Relaxed crystal structures

TlCu6S4 (I4/mmm), relaxed in r2SCAN:
{"group": "I4/mmm", "cell": {"a": 3.893, "c": 24.2}, "sites": [["Tl", "2a", 0, 0, 0], ["Cu", "4d", 0, 0.5, 0.25], ["Cu", "8g", 0, 0.5, 0.13], ["S", "4e", 0, 0, 0.1944], ["S", "4e", 0, 0, 0.4183]]}

Cu5Si2S7 (Cc), relaxed in r2SCAN:
{"group": "Cc", "cell": {"a": 16.249, "b": 6.304, "c": 9.544, "beta": 92.19}, "sites": [["Cu", "4a", 0, 0.1464, 0], ["Cu", "4a", 0.0682, 0.3261, 0.3533], ["Cu", "4a", 0.2147, 0.3355, 0.0727], ["Cu", "4a", 0.2846, 0.1762, 0.4361], ["Cu", "4a", 0.4292, 0.1718, 0.1474], ["Si", "4a", 0.1395, 0.1713, 0.7077], ["Si", "4a", 0.3554, 0.3356, 0.7755], ["S", "4a", 0.0391, 0.3266, 0.802], ["S", "4a", 0.1076, 0.1491, 0.1593], ["S", "4a", 0.171, 0.3302, 0.5215], ["S", "4a", 0.2475, 0.1695, 0.8631], ["S", "4a", 0.3195, 0.3443, 0.2348], ["S", "4a", 0.3915, 0.1692, 0.5934], ["S", "4a", 0.4516, 0.3204, 0.9339]]}
